Relaxed structures: Pm-3m Pd3Sn(100) on Pnma SrHfO3(010)

2 cells of Pd3Sn(100) on 1 of SrHfO3(010), with [01-1] along [001]; the film is strained by +2.3% and +2.0% in the plane and −2.5% along its normal. The learned potential PET-MAD placed the film on the substrate, for up to three pairs of terminations. DFT then relaxed up to 6 Å on each side of the interface, with the rest of the substrate held and the rest of the film rigid, and the same atoms of each slab alone.

The interface (10 Hf, 30 O, 18 Pd, 6 Sn and 10 Sr atoms), relaxed in r2SCAN+rVV10:
74
Lattice="5.7614 0 0 0 5.779 0 0 0 43.2" pbc="T T F"
O 3.241 2.734 6.577
O 5.402 5.622 6.576
Sr 2.999 0.218 6.716
Sr 5.648 3.11 6.72
O 1.177 1.712 8.338
O 1.706 4.602 8.339
Hf 0.015 0.022 8.572
Hf 2.866 2.91 8.572
O 4.068 1.192 8.86
O 4.577 4.08 8.86
O 0.386 0.096 10.655
Sr 5.743 2.741 10.672
O 2.497 2.986 10.655
Sr 2.902 5.629 10.671
O 4.139 1.263 12.395
O 4.503 4.152 12.395
Hf 0 0 12.686
Hf 2.881 2.889 12.686
O 1.258 1.627 12.978
O 1.622 4.516 12.978
Sr 2.851 0.141 14.723
O 3.273 2.81 14.723
Sr 0.03 3.031 14.723
O 5.369 5.7 14.723
O 1.258 1.627 16.468
O 1.622 4.516 16.468
Hf 0 0 16.76
Hf 2.881 2.889 16.76
O 4.139 1.263 17.051
O 4.503 4.152 17.051
O 0.393 0.079 18.796
Sr 5.731 2.748 18.796
O 2.488 2.969 18.796
Sr 2.91 5.638 18.796
O 4.111 1.238 20.572
O 4.531 4.127 20.573
Hf 2.863 2.88 20.824
Hf 0.017 5.77 20.824
O 1.207 1.68 21.089
O 1.673 4.569 21.09
Sr 2.893 0.06 22.93
O 3.19 2.857 22.869
Sr 5.748 2.948 22.93
O 5.451 5.751 22.869
O 1.435 1.463 24.592
O 1.444 4.352 24.591
Hf 5.76 0.016 24.865
O 4.327 1.464 24.919
Hf 2.88 2.906 24.865
O 4.313 4.354 24.917
Pd 1.44 1.464 27.035
Pd 1.437 4.354 27.034
Pd 4.319 1.465 27.125
Pd 4.319 4.354 27.124
Sn 2.842 0.019 28.853
Sn 0.035 2.909 28.853
Pd 0.019 0.019 29.037
Pd 2.857 2.909 29.037
Pd 1.436 1.465 30.922
Pd 4.316 1.461 30.891
Pd 4.322 4.35 30.891
Pd 1.44 4.355 30.922
Sn 2.879 0.016 32.783
Pd 5.758 0.02 32.822
Pd 2.877 2.91 32.822
Sn 5.76 2.905 32.783
Pd 1.441 1.462 34.757
Pd 4.319 1.463 34.756
Pd 1.438 4.352 34.756
Pd 4.322 4.351 34.757
Sn 2.88 0.015 36.629
Sn 5.761 2.905 36.629
Pd 0.003 0.023 36.653
Pd 2.883 2.912 36.653

The strained slab of Pm-3m Pd3Sn(100) alone (18 Pd and 6 Sn atoms), relaxed in r2SCAN+rVV10:
24
Lattice="5.7614 0 0 0 5.779 0 0 0 23.04" pbc="T T F"
Pd 1.437 4.347 6.749
Pd 4.319 4.347 6.748
Pd 1.437 1.458 6.753
Pd 4.317 1.457 6.753
Sn 2.877 0.011 8.516
Sn 5.758 2.903 8.516
Pd 5.758 0.01 8.636
Pd 2.877 2.906 8.636
Pd 1.438 1.455 10.537
Pd 4.317 1.459 10.537
Pd 1.433 4.345 10.54
Pd 4.316 4.348 10.54
Sn 2.877 0.009 12.416
Sn 5.757 2.899 12.416
Pd 5.755 0.014 12.455
Pd 2.875 2.904 12.455
Pd 1.438 1.456 14.39
Pd 4.316 1.457 14.389
Pd 1.436 4.346 14.389
Pd 4.319 4.345 14.39
Pd 0 0.017 16.286
Sn 2.877 0.009 16.263
Pd 2.881 2.906 16.286
Sn 5.758 2.898 16.263

The interface (10 Hf, 30 O, 18 Pd, 6 Sn and 10 Sr atoms), relaxed in r2SCAN+rVV10:
74
Lattice="5.7614 0 0 0 5.779 0 0 0 44.8" pbc="T T F"
O 4.234 1.351 7.163
O 4.414 4.239 7.156
Hf 5.706 0.008 7.412
Hf 2.937 2.899 7.412
O 1.383 1.493 7.594
O 1.503 4.384 7.594
Sr 2.836 0.076 9.226
Sr 0.044 2.965 9.223
O 3.25 2.837 9.352
O 5.396 5.722 9.351
O 1.238 1.646 11.092
O 1.643 4.537 11.095
Hf 2.87 2.878 11.397
Hf 0.008 5.767 11.398
O 4.139 1.263 11.676
O 4.503 4.152 11.676
O 0.393 0.079 13.421
Sr 5.731 2.748 13.421
O 2.488 2.969 13.421
Sr 2.91 5.638 13.421
O 4.139 1.263 15.166
O 4.503 4.152 15.166
Hf 0 0 15.457
Hf 2.881 2.889 15.457
O 1.258 1.627 15.749
O 1.622 4.516 15.749
Sr 2.851 0.141 17.494
O 3.273 2.81 17.494
Sr 0.03 3.031 17.494
O 5.369 5.7 17.494
O 1.258 1.627 19.239
O 1.622 4.516 19.239
Hf 0 0 19.531
Hf 2.881 2.889 19.531
O 4.139 1.263 19.822
O 4.503 4.152 19.822
O 0.387 0.081 21.565
Sr 5.744 2.744 21.552
O 2.507 2.971 21.565
Sr 2.908 5.633 21.554
O 4.116 1.231 23.341
O 4.546 4.124 23.349
Hf 0.022 0.018 23.626
Hf 2.878 2.905 23.624
O 1.222 1.68 23.831
O 1.681 4.569 23.835
Sr 2.95 0.192 25.475
Sr 5.703 3.076 25.467
O 3.222 2.748 25.642
O 5.472 5.665 25.653
Pd 3.018 2.616 27.889
Pd 0.177 5.42 27.859
Pd 0.173 2.49 28.216
Pd 3.057 5.413 28.233
Sn 1.626 1.094 29.872
Sn 4.509 3.975 29.874
Pd 4.465 1.11 29.992
Pd 1.557 4.013 29.97
Pd 0.155 2.549 31.888
Pd 3.021 2.566 31.856
Pd 0.147 5.447 31.871
Pd 3.029 5.435 31.882
Sn 1.589 1.107 33.759
Pd 4.468 1.112 33.799
Pd 1.587 4.002 33.799
Sn 4.469 3.997 33.759
Pd 0.15 2.554 35.733
Pd 3.028 2.555 35.733
Pd 0.148 5.444 35.733
Pd 3.031 5.443 35.733
Sn 1.589 1.107 37.606
Pd 4.473 1.115 37.63
Pd 1.593 4.004 37.63
Sn 4.47 3.997 37.606

The interface (10 Hf, 30 O, 18 Pd, 6 Sn and 10 Sr atoms), relaxed in r2SCAN+rVV10:
74
Lattice="5.7614 0 0 0 5.779 0 0 0 44.8" pbc="T T F"
O 3.241 2.734 7.251
O 5.402 5.622 7.251
Sr 2.999 0.218 7.391
Sr 5.648 3.11 7.395
O 1.177 1.712 9.013
O 1.706 4.602 9.014
Hf 0.015 0.022 9.247
Hf 2.866 2.91 9.247
O 4.068 1.192 9.534
O 4.577 4.08 9.535
O 0.386 0.096 11.33
Sr 5.743 2.741 11.347
O 2.497 2.986 11.33
Sr 2.902 5.629 11.345
O 4.139 1.263 13.07
O 4.503 4.152 13.07
Hf 0 0 13.361
Hf 2.881 2.889 13.361
O 1.258 1.627 13.652
O 1.622 4.516 13.652
Sr 2.851 0.141 15.398
O 3.273 2.81 15.398
Sr 0.03 3.031 15.398
O 5.369 5.7 15.398
O 1.258 1.627 17.143
O 1.622 4.516 17.143
Hf 0 0 17.434
Hf 2.881 2.889 17.434
O 4.139 1.263 17.726
O 4.503 4.152 17.726
O 0.393 0.079 19.471
Sr 5.731 2.748 19.471
O 2.488 2.969 19.471
Sr 2.91 5.638 19.471
O 4.511 4.143 21.193
O 4.122 1.248 21.291
Hf 2.864 2.883 21.5
Hf 0.016 5.761 21.498
O 1.653 4.551 21.738
O 1.229 1.655 21.796
O 3.224 3.024 23.546
O 5.431 5.604 23.549
Sr 2.9 -0.001 23.588
Sr 5.756 2.976 23.602
O 1.436 1.463 25.056
O 1.46 4.354 25.368
Hf 0.029 0.042 25.518
O 4.319 1.441 25.54
Hf 2.869 2.869 25.52
O 4.342 4.327 25.781
Pd 4.333 1.443 27.828
Pd 1.455 4.34 27.812
Sn 4.336 4.336 28.077
Sn 1.453 1.448 28.188
Pd 0.003 2.903 29.88
Pd 2.908 2.905 29.878
Pd 2.904 5.771 29.883
Pd 5.761 5.768 29.881
Pd 4.335 1.448 31.772
Pd 1.454 4.335 31.774
Sn 1.454 1.446 31.904
Sn 4.334 4.336 31.946
Pd 0.013 0 33.758
Pd 2.894 0.003 33.758
Pd 0.013 2.893 33.758
Pd 2.894 2.89 33.758
Sn 1.454 1.443 35.743
Pd 4.338 1.447 35.657
Pd 1.457 4.336 35.657
Sn 4.335 4.333 35.743
Pd 2.9 0.002 37.518
Pd 0.019 2.891 37.518
Pd 2.896 2.889 37.519
Pd 0.015 5.778 37.519

The strained slab of Pm-3m Pd3Sn(100) alone (18 Pd and 6 Sn atoms), relaxed in r2SCAN+rVV10:
24
Lattice="5.7614 0 0 0 5.779 0 0 0 23.04" pbc="T T F"
Pd 4.332 1.441 6.737
Pd 1.452 4.331 6.737
Sn 1.451 1.441 6.841
Sn 4.332 4.33 6.841
Pd 0.011 2.886 8.662
Pd 2.892 2.885 8.662
Pd 0.011 5.775 8.662
Pd 2.892 5.775 8.662
Pd 4.332 1.441 10.542
Pd 1.452 4.331 10.542
Sn 1.451 1.441 10.692
Sn 4.331 4.33 10.692
Pd 0.011 2.887 12.523
Pd 2.891 2.884 12.523
Pd 0.01 5.774 12.523
Pd 2.891 5.777 12.523
Pd 4.335 1.441 14.422
Pd 1.455 4.331 14.422
Sn 1.452 1.438 14.508
Sn 4.332 4.327 14.508
Pd 0.017 2.886 16.283
Pd 2.893 2.883 16.283
Pd 0.012 5.773 16.283
Pd 2.897 5.775 16.283
